Relaxed structures from a DFT study of Ti on Mo's site beside O on S's site in free-standing monolayer 2H-MoS2

They can include metastable forms and reference structures, such as a clean host or a free molecule. Learned potentials proposed many of the starting structures, and made any amorphous part.

A slab (Mo35OS71Ti, charge +2, net moment 2 μB), relaxed in r2SCAN+rVV10:
108
Lattice="19.0338 0 0 -9.5169 16.4837 0 0 0 19" pbc="T T F"
S -0.002 1.862 7.825
S 3.168 1.838 8.007
S 6.348 1.839 8.047
S 12.685 1.838 8.047
S 15.865 1.837 8.007
S -1.608 4.606 7.978
S 1.606 4.605 7.979
S 4.772 4.582 8.034
S 14.261 4.582 8.034
S -3.182 7.335 8.03
S -0.001 7.349 8.007
S 3.181 7.335 8.03
S -4.759 10.068 8.049
S -1.589 10.08 8.035
S 1.587 10.081 8.035
S 4.758 10.069 8.049
S -6.324 12.802 8.049
S -3.162 12.817 8.045
S -0.001 12.822 8.044
S 3.16 12.816 8.045
S 6.323 12.802 8.049
S -4.724 15.558 8.036
S -1.577 15.57 8.047
S 1.576 15.57 8.047
S 4.723 15.558 8.035
S 9.517 1.837 8.055
S 7.934 4.583 8.057
S 11.099 4.583 8.057
S 6.352 7.329 8.051
S 9.516 7.328 8.061
S 12.681 7.329 8.05
S 7.934 10.074 8.059
S 11.098 10.074 8.059
S 9.516 12.838 8.062
S -7.912 15.559 8.063
S 7.91 15.56 8.064
Mo -1.522 2.763 9.482
Mo 1.522 2.761 9.483
Mo -0.001 5.492 9.535
Mo 6.353 0.008 9.601
Mo 9.516 0.001 9.609
Mo 12.68 0.008 9.601
Ti 0 0.128 9.581
Mo 4.731 2.744 9.586
Mo 14.301 2.744 9.586
Mo 7.931 2.751 9.611
Mo 11.102 2.752 9.611
Mo 3.173 5.491 9.573
Mo 6.34 5.5 9.606
Mo 9.516 5.494 9.617
Mo 12.693 5.499 9.606
Mo 15.86 5.491 9.573
Mo -1.583 8.242 9.582
Mo 1.582 8.243 9.582
Mo 4.756 8.235 9.603
Mo 7.931 8.244 9.617
Mo 11.102 8.244 9.617
Mo 14.276 8.235 9.603
Mo -3.17 10.988 9.602
Mo -0.001 10.985 9.597
Mo 3.168 10.987 9.602
Mo 6.34 10.981 9.611
Mo 9.516 11.002 9.617
Mo 12.692 10.981 9.611
Mo -7.891 13.729 9.605
Mo -4.746 13.732 9.602
Mo -1.58 13.737 9.604
Mo 1.578 13.737 9.604
Mo 4.745 13.732 9.602
Mo 7.889 13.728 9.605
Mo -6.313 16.476 9.576
Mo 6.309 16.474 9.576
O -0.002 1.841 10.505
S 3.083 1.844 11.098
S 15.949 1.844 11.097
S -1.553 4.543 11.088
S 1.552 4.542 11.087
S 4.738 4.575 11.144
S 14.294 4.575 11.145
S -3.159 7.313 11.143
S -0.001 7.305 11.123
S 3.157 7.314 11.143
S -7.92 15.597 11.107
S 7.919 15.597 11.107
S 6.324 1.839 11.154
S 9.517 1.835 11.168
S 12.709 1.839 11.154
S 7.924 4.58 11.169
S 11.109 4.58 11.169
S 6.338 7.324 11.169
S 9.516 7.327 11.175
S 12.695 7.324 11.169
S -4.749 10.064 11.163
S -1.582 10.063 11.152
S 1.581 10.063 11.152
S 4.748 10.064 11.163
S 7.929 10.076 11.173
S 11.103 10.077 11.173
S -6.321 12.811 11.165
S -3.163 12.816 11.162
S -0.001 12.814 11.16
S 3.161 12.816 11.162
S 6.319 12.811 11.165
S 9.516 12.849 11.158
S -4.743 15.572 11.15
S -1.584 15.569 11.163
S 1.582 15.569 11.163
S 4.741 15.571 11.152

A slab (Mo35OS71Ti, charge +2), relaxed in r2SCAN+rVV10:
108
Lattice="19.0338 0 0 -9.5169 16.4837 0 0 0 19" pbc="T T F"
S 0.009 1.859 7.827
S 3.166 1.829 8.01
S 6.345 1.842 8.05
S 12.682 1.834 8.046
S 15.857 1.846 8.004
S -1.61 4.59 7.988
S 1.601 4.612 7.984
S 4.773 4.583 8.035
S 14.265 4.582 8.036
S -3.183 7.336 8.031
S 0.001 7.348 8.01
S 3.177 7.333 8.034
S -1.59 10.076 8.038
S 1.585 10.083 8.037
S 4.76 10.07 8.05
S -6.323 12.798 8.045
S -3.163 12.818 8.046
S 0.004 12.822 8.045
S 3.157 12.815 8.044
S 6.318 12.807 8.049
S -4.718 15.555 8.035
S -1.577 15.567 8.048
S 1.576 15.573 8.045
S 4.733 15.565 8.039
S 9.522 1.838 8.056
S 7.932 4.581 8.057
S 11.098 4.587 8.054
S 6.349 7.334 8.052
S 9.519 7.329 8.06
S 12.679 7.326 8.051
S -4.755 10.067 8.05
S 7.931 10.074 8.056
S 11.095 10.079 8.059
S 9.526 12.843 8.062
S -7.911 15.563 8.072
S 7.908 15.552 8.059
Mo -1.526 2.728 9.491
Mo 1.516 2.769 9.482
Mo -0.01 5.493 9.54
Mo 6.356 0.011 9.601
Mo 9.512 -0.001 9.608
Mo 12.68 0.002 9.6
Mo 15.847 0.014 9.575
Ti -0.01 0.137 9.582
Mo 4.722 2.744 9.587
Mo 7.936 2.746 9.61
Mo 14.287 2.745 9.588
Mo 11.107 2.761 9.61
Mo -3.17 5.499 9.576
Mo 3.178 5.486 9.576
Mo 6.341 5.506 9.606
Mo 9.511 5.494 9.616
Mo 12.695 5.493 9.606
Mo -1.58 8.235 9.584
Mo 1.582 8.25 9.585
Mo 4.75 8.236 9.604
Mo 7.934 8.243 9.615
Mo 11.104 8.249 9.615
Mo 14.271 8.233 9.604
Mo -6.338 10.979 9.611
Mo -3.168 10.991 9.603
Mo -0.007 10.984 9.598
Mo 3.171 10.985 9.603
Mo 6.343 10.986 9.61
Mo 9.508 11.005 9.615
Mo -7.882 13.725 9.606
Mo -4.752 13.73 9.602
Mo -1.575 13.733 9.604
Mo 1.583 13.744 9.604
Mo 4.736 13.732 9.601
Mo 7.886 13.734 9.603
Mo -6.297 16.47 9.579
O 0.013 1.845 10.515
S 3.083 1.836 11.095
S 15.939 1.853 11.11
S -1.558 4.53 11.089
S 1.548 4.546 11.088
S 4.742 4.575 11.146
S 14.296 4.575 11.145
S -3.161 7.315 11.147
S 0.001 7.306 11.128
S 3.156 7.312 11.144
S -7.921 15.602 11.105
S 4.751 15.579 11.145
S 7.918 15.588 11.104
S 6.323 1.842 11.152
S 9.522 1.835 11.166
S 12.705 1.834 11.156
S 7.922 4.578 11.167
S 11.107 4.585 11.17
S 6.337 7.329 11.167
S 9.519 7.329 11.173
S 12.691 7.321 11.168
S -4.747 10.063 11.163
S -1.585 10.059 11.153
S 1.579 10.067 11.154
S 4.752 10.067 11.164
S 7.926 10.077 11.173
S 11.099 10.081 11.17
S -6.319 12.806 11.169
S -3.164 12.819 11.162
S 0.004 12.815 11.16
S 3.159 12.815 11.163
S 6.315 12.817 11.163
S 9.524 12.854 11.157
S -4.735 15.567 11.154
S -1.583 15.566 11.162
S 1.583 15.573 11.165

A slab (Mo35OS71Ti), relaxed in r2SCAN+rVV10:
108
Lattice="19.0338 0 0 -9.5169 16.4837 0 0 0 19" pbc="T T F"
S 0 1.869 7.825
S 3.173 1.838 8.008
S 15.861 1.838 8.009
S -1.603 4.596 7.993
S 1.603 4.597 7.993
S 4.768 4.583 8.039
S 14.266 4.583 8.039
S -3.178 7.332 8.037
S 0 7.347 8.016
S 3.178 7.332 8.037
S -1.586 10.077 8.044
S 1.586 10.077 8.044
S -3.158 12.814 8.049
S 0 12.82 8.05
S 3.158 12.814 8.049
S -4.723 15.559 8.039
S 4.723 15.559 8.039
S 6.347 1.837 8.051
S 9.517 1.838 8.06
S 12.688 1.837 8.052
S 7.934 4.582 8.059
S 11.1 4.582 8.059
S 6.349 7.329 8.057
S 9.517 7.329 8.064
S 12.685 7.329 8.057
S -4.755 10.068 8.054
S 4.755 10.068 8.054
S 7.934 10.077 8.062
S 11.101 10.077 8.062
S -6.32 12.804 8.055
S 6.32 12.804 8.055
S 9.517 12.841 8.062
S -7.905 15.558 8.061
S -1.575 15.568 8.051
S 1.575 15.568 8.051
S 7.905 15.558 8.061
Mo -1.524 2.74 9.491
Mo 1.525 2.74 9.491
Mo 0 5.496 9.546
Mo 3.2 0.001 9.575
Mo 6.357 0.002 9.603
Mo 9.517 0.002 9.612
Mo 12.677 0.002 9.603
Mo 15.834 0.001 9.575
Ti 0.001 0.125 9.564
Mo 14.299 2.75 9.59
Mo 4.736 2.75 9.59
Mo 7.927 2.751 9.613
Mo 11.108 2.751 9.613
Mo -3.169 5.491 9.581
Mo 3.169 5.491 9.581
Mo 6.342 5.495 9.609
Mo 9.517 5.497 9.619
Mo 12.692 5.495 9.609
Mo -4.754 8.237 9.608
Mo -1.584 8.239 9.59
Mo 1.584 8.238 9.59
Mo 4.754 8.237 9.607
Mo 7.93 8.245 9.618
Mo 11.104 8.245 9.618
Mo -6.337 10.981 9.613
Mo -3.166 10.985 9.607
Mo 0 10.986 9.603
Mo 3.166 10.985 9.607
Mo 6.337 10.981 9.613
Mo 9.517 11.006 9.617
Mo -7.894 13.735 9.603
Mo -4.738 13.733 9.604
Mo -1.58 13.735 9.608
Mo 1.581 13.735 9.608
Mo 4.739 13.733 9.604
Mo 7.894 13.735 9.603
O 0 1.839 10.505
S 3.089 1.842 11.107
S 15.945 1.842 11.107
S -1.553 4.534 11.092
S 1.553 4.534 11.092
S 4.739 4.575 11.149
S 14.295 4.575 11.149
S 0 7.305 11.133
S -7.918 15.6 11.096
S -4.744 15.575 11.15
S 4.744 15.575 11.15
S 7.919 15.6 11.095
S 6.323 1.836 11.156
S 9.517 1.835 11.168
S 12.711 1.836 11.156
S 7.925 4.58 11.171
S 11.109 4.58 11.171
S -3.158 7.311 11.15
S 3.158 7.311 11.15
S 6.338 7.324 11.168
S 9.517 7.329 11.175
S 12.696 7.324 11.168
S -4.748 10.065 11.167
S -1.581 10.062 11.157
S 1.581 10.062 11.157
S 4.748 10.065 11.166
S 7.93 10.081 11.171
S 11.104 10.081 11.171
S -6.32 12.816 11.16
S -3.161 12.816 11.165
S 0 12.815 11.164
S 3.161 12.816 11.165
S 6.32 12.816 11.16
S 9.517 12.855 11.156
S -1.582 15.569 11.166
S 1.583 15.569 11.166

A slab (Mo35OS71Ti, net moment 2 μB), relaxed in r2SCAN+rVV10:
108
Lattice="19.0338 0 0 -9.5169 16.4837 0 0 0 19" pbc="T T F"
S 0.005 1.86 7.829
S 3.164 1.832 8.013
S 6.344 1.837 8.046
S 12.688 1.836 8.045
S 15.858 1.845 7.998
S -1.606 4.585 7.989
S 1.598 4.607 7.981
S 4.766 4.582 8.033
S 14.266 4.584 8.037
S -3.179 7.329 8.035
S -0.003 7.344 8.015
S 3.176 7.331 8.036
S -1.588 10.077 8.041
S 1.585 10.078 8.04
S -6.33 12.806 8.044
S -3.165 12.816 8.048
S 0.001 12.822 8.046
S 3.165 12.819 8.044
S 6.328 12.809 8.043
S -4.728 15.554 8.027
S -1.578 15.569 8.048
S 1.581 15.57 8.045
S 4.744 15.568 8.032
S 7.923 15.555 8.03
S 9.518 1.837 8.054
S 7.932 4.58 8.056
S 11.1 4.582 8.055
S 6.347 7.328 8.053
S 9.517 7.327 8.061
S 12.685 7.327 8.055
S -4.757 10.069 8.052
S 4.757 10.071 8.05
S 7.931 10.072 8.056
S 11.101 10.074 8.06
S 9.522 12.829 8.057
S -7.923 15.565 8.051
Mo -1.534 2.726 9.492
Mo 1.508 2.767 9.486
Mo -0.003 5.491 9.544
Mo 6.348 0.002 9.599
Mo 9.518 0.002 9.606
Mo 12.686 0.002 9.597
Mo 15.86 0.019 9.565
Ti -0.025 0.12 9.557
Mo 7.927 2.748 9.608
Mo 4.734 2.751 9.585
Mo 11.108 2.75 9.609
Mo 14.295 2.75 9.586
Mo -3.167 5.49 9.579
Mo 3.167 5.486 9.578
Mo 6.339 5.494 9.605
Mo 9.516 5.495 9.615
Mo 12.691 5.494 9.607
Mo -4.755 8.237 9.605
Mo -1.586 8.237 9.588
Mo 1.582 8.24 9.587
Mo 4.754 8.238 9.604
Mo 7.928 8.243 9.614
Mo 11.104 8.242 9.615
Mo -6.339 10.986 9.611
Mo -3.169 10.985 9.604
Mo -0.001 10.987 9.599
Mo 3.168 10.988 9.602
Mo 6.341 10.986 9.608
Mo 9.513 10.996 9.613
Mo -7.9 13.721 9.601
Mo -4.752 13.736 9.601
Mo -1.582 13.736 9.604
Mo 1.585 13.738 9.602
Mo 4.75 13.737 9.597
Mo 7.901 13.736 9.595
Mo -6.305 16.467 9.574
O 0.017 1.844 10.528
S 3.084 1.835 11.092
S 15.941 1.846 11.11
S -1.554 4.524 11.096
S 1.547 4.54 11.1
S 4.737 4.572 11.148
S 14.295 4.574 11.147
S -3.159 7.309 11.149
S -0.002 7.303 11.129
S 3.158 7.31 11.145
S -7.94 15.614 11.11
S 4.768 15.584 11.14
S 7.939 15.6 11.113
S 6.32 1.837 11.151
S 9.518 1.834 11.164
S 12.712 1.834 11.152
S 7.923 4.577 11.166
S 11.108 4.578 11.167
S 6.336 7.323 11.165
S 9.516 7.326 11.171
S 12.696 7.322 11.166
S -4.75 10.066 11.164
S -1.582 10.062 11.153
S 1.582 10.064 11.153
S 4.75 10.069 11.161
S 7.927 10.077 11.169
S 11.103 10.078 11.168
S -6.329 12.819 11.166
S -3.167 12.819 11.159
S 0.002 12.818 11.159
S 3.169 12.822 11.158
S 6.329 12.824 11.158
S 9.517 12.846 11.151
S -4.748 15.57 11.155
S -1.584 15.57 11.159
S 1.59 15.571 11.159

A slab (Mo35OS71Ti, charge +1, net moment 1 μB), relaxed in r2SCAN+rVV10:
108
Lattice="19.0338 0 0 -9.5169 16.4837 0 0 0 19" pbc="T T F"
S 0.001 1.87 7.828
S 3.166 1.84 8.01
S 6.348 1.839 8.046
S 12.686 1.839 8.047
S 15.867 1.841 8.01
S -1.607 4.606 7.981
S 1.606 4.608 7.979
S 4.771 4.581 8.035
S 14.262 4.581 8.036
S -3.18 7.334 8.031
S 0 7.348 8.01
S 3.18 7.334 8.031
S -4.756 10.068 8.048
S -1.588 10.079 8.038
S 1.587 10.079 8.037
S 4.756 10.068 8.048
S -3.16 12.816 8.045
S 0 12.821 8.044
S 3.16 12.817 8.044
S -4.722 15.557 8.033
S -1.577 15.571 8.048
S 1.577 15.571 8.048
S 4.724 15.558 8.035
S 9.517 1.838 8.054
S 7.934 4.582 8.055
S 11.1 4.582 8.055
S 6.351 7.328 8.051
S 9.517 7.327 8.059
S 12.682 7.328 8.051
S 7.932 10.074 8.057
S 11.101 10.074 8.057
S -6.327 12.805 8.053
S 6.326 12.806 8.053
S 9.517 12.832 8.057
S -7.909 15.565 8.058
S 7.909 15.564 8.057
Mo -1.528 2.766 9.488
Mo 1.526 2.769 9.487
Mo 0 5.494 9.539
Mo 6.353 0.008 9.6
Mo 9.517 0.004 9.608
Mo 12.68 0.008 9.601
Ti -0.001 0.123 9.574
Mo 4.734 2.747 9.587
Mo 14.299 2.747 9.587
Mo 7.928 2.751 9.61
Mo 11.106 2.751 9.61
Mo -3.171 5.492 9.575
Mo 3.17 5.491 9.575
Mo 6.342 5.497 9.605
Mo 9.517 5.496 9.615
Mo 12.691 5.497 9.605
Mo -4.755 8.237 9.603
Mo -1.585 8.24 9.584
Mo 1.584 8.24 9.584
Mo 4.755 8.237 9.602
Mo 7.931 8.243 9.614
Mo 11.103 8.243 9.614
Mo -6.338 10.98 9.609
Mo -3.168 10.987 9.602
Mo 0 10.987 9.598
Mo 3.168 10.987 9.602
Mo 6.338 10.979 9.609
Mo 9.516 11.001 9.613
Mo -7.904 13.732 9.602
Mo -4.742 13.734 9.601
Mo -1.58 13.736 9.604
Mo 1.58 13.736 9.604
Mo 4.742 13.734 9.601
Mo 7.904 13.734 9.602
Mo -6.311 16.471 9.575
Mo 6.315 16.473 9.576
O 0 1.833 10.502
S 3.082 1.844 11.098
S 15.951 1.845 11.101
S -1.554 4.545 11.093
S 1.553 4.546 11.094
S 4.74 4.574 11.145
S 14.293 4.575 11.146
S -3.159 7.314 11.145
S 0 7.305 11.126
S 3.159 7.314 11.145
S -7.919 15.601 11.105
S 7.919 15.6 11.106
S 6.324 1.839 11.155
S 9.517 1.835 11.167
S 12.709 1.839 11.155
S 7.924 4.581 11.168
S 11.109 4.581 11.168
S 6.339 7.324 11.166
S 9.517 7.327 11.172
S 12.694 7.325 11.166
S -4.748 10.064 11.163
S -1.582 10.063 11.152
S 1.582 10.063 11.152
S 4.748 10.064 11.163
S 7.928 10.077 11.169
S 11.105 10.077 11.168
S -6.325 12.815 11.157
S -3.161 12.817 11.161
S 0 12.815 11.16
S 3.161 12.816 11.162
S 6.325 12.815 11.157
S 9.517 12.843 11.157
S -4.742 15.571 11.152
S -1.584 15.57 11.162
S 1.584 15.57 11.162
S 4.743 15.572 11.151

A slab (Mo35OS71Ti, charge +1, net moment 3 μB), relaxed in r2SCAN+rVV10:
108
Lattice="19.0338 0 0 -9.5169 16.4837 0 0 0 19" pbc="T T F"
S 0 1.863 7.83
S 3.168 1.836 8.008
S 6.346 1.838 8.042
S 12.687 1.838 8.043
S 15.865 1.836 8.008
S -1.605 4.606 7.977
S 1.604 4.606 7.976
S 4.769 4.583 8.031
S 14.264 4.583 8.031
S -3.181 7.333 8.032
S -0.001 7.348 8.011
S 3.18 7.333 8.032
S 6.349 7.327 8.049
S 12.684 7.327 8.05
S -4.76 10.07 8.048
S -1.588 10.08 8.036
S 1.587 10.08 8.036
S 4.759 10.07 8.048
S -6.331 12.806 8.039
S -3.167 12.818 8.044
S 0 12.822 8.042
S 3.166 12.818 8.044
S 6.33 12.806 8.039
S -7.923 15.563 8.043
S -4.731 15.558 8.026
S -1.579 15.57 8.045
S 1.579 15.57 8.045
S 4.731 15.558 8.026
S 7.923 15.563 8.044
S 9.517 1.837 8.05
S 7.933 4.582 8.053
S 11.1 4.581 8.053
S 9.517 7.326 8.058
S 7.933 10.07 8.055
S 11.1 10.07 8.055
S 9.517 12.826 8.056
Mo -1.518 2.767 9.485
Mo 1.518 2.768 9.485
Mo 0 5.49 9.539
Mo 6.347 0.005 9.596
Mo 9.517 0.004 9.604
Mo 12.686 0.005 9.596
Ti 0 0.113 9.566
Mo 4.736 2.749 9.583
Mo 7.928 2.749 9.606
Mo 11.105 2.749 9.607
Mo 14.298 2.749 9.584
Mo -3.171 5.488 9.575
Mo 3.17 5.488 9.575
Mo 6.34 5.496 9.603
Mo 9.517 5.495 9.613
Mo 12.693 5.496 9.604
Mo -4.757 8.237 9.602
Mo -1.585 8.241 9.584
Mo 1.584 8.241 9.583
Mo 4.756 8.237 9.602
Mo 7.928 8.241 9.613
Mo 11.105 8.241 9.613
Mo -6.343 10.986 9.608
Mo -3.17 10.987 9.601
Mo 0 10.988 9.596
Mo 3.169 10.987 9.601
Mo 6.343 10.986 9.608
Mo 9.516 10.993 9.612
Mo -7.898 13.723 9.599
Mo -4.756 13.737 9.597
Mo -1.583 13.737 9.601
Mo 1.582 13.737 9.601
Mo 4.755 13.736 9.597
Mo 7.898 13.723 9.599
Mo -6.312 16.473 9.571
Mo 6.312 16.474 9.571
O 0 1.842 10.524
S 3.086 1.839 11.092
S 15.947 1.839 11.093
S -1.552 4.54 11.097
S 1.551 4.54 11.097
S 4.739 4.574 11.145
S 14.294 4.574 11.146
S -3.16 7.312 11.144
S 0 7.305 11.125
S 3.159 7.312 11.143
S -7.938 15.607 11.116
S 4.751 15.573 11.15
S 7.937 15.607 11.116
S 6.323 1.838 11.151
S 9.516 1.834 11.164
S 12.711 1.838 11.151
S 7.924 4.578 11.165
S 11.109 4.578 11.165
S 6.337 7.323 11.165
S 9.516 7.325 11.17
S 12.696 7.323 11.166
S -4.752 10.068 11.161
S -1.583 10.064 11.151
S 1.582 10.064 11.151
S 4.751 10.067 11.16
S 7.929 10.074 11.169
S 11.104 10.074 11.169
S -6.33 12.819 11.165
S -3.169 12.82 11.156
S 0 12.817 11.157
S 3.168 12.82 11.156
S 6.329 12.819 11.165
S 9.516 12.841 11.151
S -4.752 15.573 11.15
S -1.587 15.571 11.157
S 1.586 15.571 11.157

A slab (Mo35OS71Ti, charge +1, net moment 3 μB), relaxed in HSE06:
108
Lattice="18.902 0 0 -9.451 16.3696 0 0 0 19" pbc="T T F"
S 0 1.859 7.844
S 3.148 1.822 8.018
S 6.303 1.826 8.046
S 12.599 1.826 8.046
S 15.755 1.822 8.018
S -1.594 4.578 7.979
S 1.594 4.578 7.979
S 4.737 4.553 8.033
S 14.165 4.553 8.033
S -3.159 7.282 8.035
S 0 7.299 8.015
S 3.159 7.282 8.035
S -1.576 10.01 8.039
S 1.577 10.01 8.039
S -6.284 12.716 8.04
S -3.144 12.729 8.048
S 0 12.734 8.045
S 3.144 12.729 8.048
S 6.284 12.717 8.04
S -4.694 15.449 8.028
S 4.694 15.449 8.028
S -1.567 15.463 8.048
S 1.567 15.463 8.048
S 9.451 1.825 8.053
S 7.879 4.55 8.055
S 11.023 4.55 8.055
S 6.305 7.276 8.052
S 9.451 7.275 8.06
S 12.597 7.276 8.052
S -4.726 10 8.051
S 4.727 10 8.051
S 7.878 10 8.057
S 11.024 10 8.057
S 9.451 12.736 8.063
S -7.866 15.456 8.054
S 7.866 15.456 8.054
Mo -1.511 2.761 9.486
Mo 1.512 2.761 9.486
Mo 0 5.456 9.537
Mo 6.305 0.004 9.592
Mo 9.451 0.006 9.599
Mo 12.597 0.004 9.592
Ti 0 0.113 9.573
Mo 4.708 2.735 9.58
Mo 7.873 2.73 9.601
Mo 11.029 2.73 9.601
Mo 14.195 2.735 9.579
Mo -3.148 5.451 9.571
Mo 3.148 5.451 9.571
Mo 6.297 5.457 9.598
Mo 9.451 5.457 9.607
Mo 12.605 5.457 9.598
Mo -4.725 8.181 9.596
Mo -1.575 8.184 9.579
Mo 1.575 8.184 9.579
Mo 4.725 8.181 9.596
Mo 7.874 8.183 9.607
Mo 11.028 8.183 9.607
Mo -6.298 10.91 9.602
Mo -3.148 10.91 9.595
Mo 0 10.913 9.591
Mo 3.148 10.91 9.595
Mo 6.298 10.91 9.603
Mo 9.451 10.913 9.606
Mo -7.835 13.62 9.596
Mo -4.721 13.641 9.593
Mo -1.571 13.643 9.596
Mo 1.571 13.643 9.596
Mo 4.722 13.642 9.593
Mo 7.835 13.62 9.596
Mo -6.255 16.355 9.571
Mo 6.255 16.355 9.571
O 0 1.83 10.515
S 3.072 1.827 11.081
S 6.281 1.826 11.139
S 12.621 1.826 11.139
S 15.83 1.827 11.081
S -1.542 4.517 11.091
S 1.543 4.517 11.091
S 4.708 4.545 11.134
S 14.194 4.544 11.134
S -3.139 7.262 11.131
S 0 7.258 11.113
S 3.139 7.263 11.131
S -4.719 9.997 11.147
S -1.571 9.995 11.138
S 1.571 9.995 11.138
S 4.719 9.997 11.147
S -3.145 12.73 11.143
S 0 12.729 11.144
S 3.145 12.73 11.143
S 9.451 12.748 11.137
S -7.875 15.494 11.109
S -4.712 15.462 11.143
S -1.574 15.463 11.145
S 1.574 15.463 11.145
S 4.712 15.462 11.143
S 7.875 15.494 11.109
S 9.451 1.823 11.15
S 7.871 4.547 11.151
S 11.032 4.547 11.151
S 6.294 7.272 11.151
S 9.451 7.274 11.156
S 12.608 7.272 11.151
S 7.874 10.002 11.155
S 11.028 10.002 11.155
S -6.282 12.727 11.156
S 6.282 12.727 11.156

A slab (Mo35OS71Ti, charge +1, net moment 1 μB), relaxed in HSE06:
108
Lattice="18.902 0 0 -9.451 16.3696 0 0 0 19" pbc="T T F"
S 0.001 1.863 7.842
S 3.147 1.828 8.02
S 12.598 1.826 8.047
S 15.756 1.828 8.017
S -1.595 4.579 7.98
S 1.596 4.579 7.982
S 4.738 4.551 8.038
S 14.164 4.551 8.036
S -3.159 7.283 8.034
S 0 7.299 8.015
S 3.159 7.283 8.035
S -1.576 10.009 8.041
S 1.576 10.009 8.041
S -3.139 12.728 8.049
S 0 12.733 8.047
S 3.138 12.727 8.047
S -4.688 15.449 8.037
S 4.688 15.449 8.034
S 6.304 1.826 8.05
S 9.45 1.826 8.056
S 7.879 4.55 8.058
S 11.022 4.55 8.056
S 6.306 7.276 8.054
S 9.451 7.275 8.06
S 12.595 7.277 8.052
S -4.724 9.999 8.051
S 4.724 9.998 8.051
S 7.878 10.002 8.059
S 11.024 10.002 8.059
S -6.28 12.716 8.052
S 6.281 12.715 8.051
S 9.452 12.741 8.061
S -7.853 15.457 8.066
S -1.566 15.463 8.051
S 1.565 15.463 8.05
S 7.854 15.457 8.064
Mo -1.52 2.762 9.486
Mo 1.521 2.763 9.488
Mo 0 5.457 9.536
Mo 6.31 0.006 9.597
Mo 9.451 0.005 9.603
Mo 12.592 0.006 9.594
Ti 0 0.125 9.582
Mo 4.707 2.732 9.585
Mo 7.873 2.732 9.605
Mo 11.029 2.732 9.603
Mo 14.195 2.731 9.581
Mo -3.149 5.454 9.57
Mo 3.149 5.454 9.573
Mo 6.299 5.458 9.601
Mo 9.451 5.458 9.609
Mo 12.603 5.458 9.599
Mo -4.724 8.18 9.597
Mo -1.575 8.184 9.579
Mo 1.575 8.184 9.58
Mo 4.724 8.18 9.598
Mo 7.876 8.185 9.608
Mo 11.026 8.185 9.607
Mo -6.295 10.904 9.604
Mo -3.147 10.91 9.597
Mo 0 10.911 9.593
Mo 3.146 10.91 9.597
Mo 6.295 10.904 9.603
Mo 9.451 10.92 9.607
Mo -7.843 13.627 9.599
Mo -4.71 13.639 9.597
Mo -1.57 13.641 9.599
Mo 1.57 13.641 9.598
Mo 4.71 13.639 9.595
Mo 7.843 13.628 9.598
Mo -6.259 16.354 9.576
Mo 6.26 16.354 9.573
O 0 1.821 10.498
S 3.068 1.833 11.088
S 6.283 1.827 11.144
S 12.62 1.826 11.141
S 15.834 1.832 11.085
S -1.545 4.521 11.087
S 1.544 4.522 11.089
S 4.709 4.545 11.136
S 14.193 4.544 11.133
S -3.139 7.263 11.132
S 0 7.257 11.113
S 3.139 7.264 11.133
S -4.716 9.994 11.149
S -1.571 9.993 11.139
S 1.571 9.994 11.139
S 4.716 9.995 11.149
S -6.278 12.722 11.149
S -3.14 12.727 11.148
S 0 12.727 11.147
S 3.14 12.727 11.147
S 6.278 12.723 11.148
S 9.451 12.749 11.144
S -7.859 15.486 11.102
S -4.705 15.461 11.144
S -1.571 15.462 11.149
S 1.572 15.462 11.148
S 4.705 15.461 11.141
S 7.858 15.486 11.1
S 9.452 1.824 11.153
S 7.871 4.549 11.154
S 11.032 4.549 11.153
S 6.296 7.273 11.153
S 9.451 7.276 11.158
S 12.607 7.273 11.151
S 7.874 10.005 11.155
S 11.028 10.004 11.155
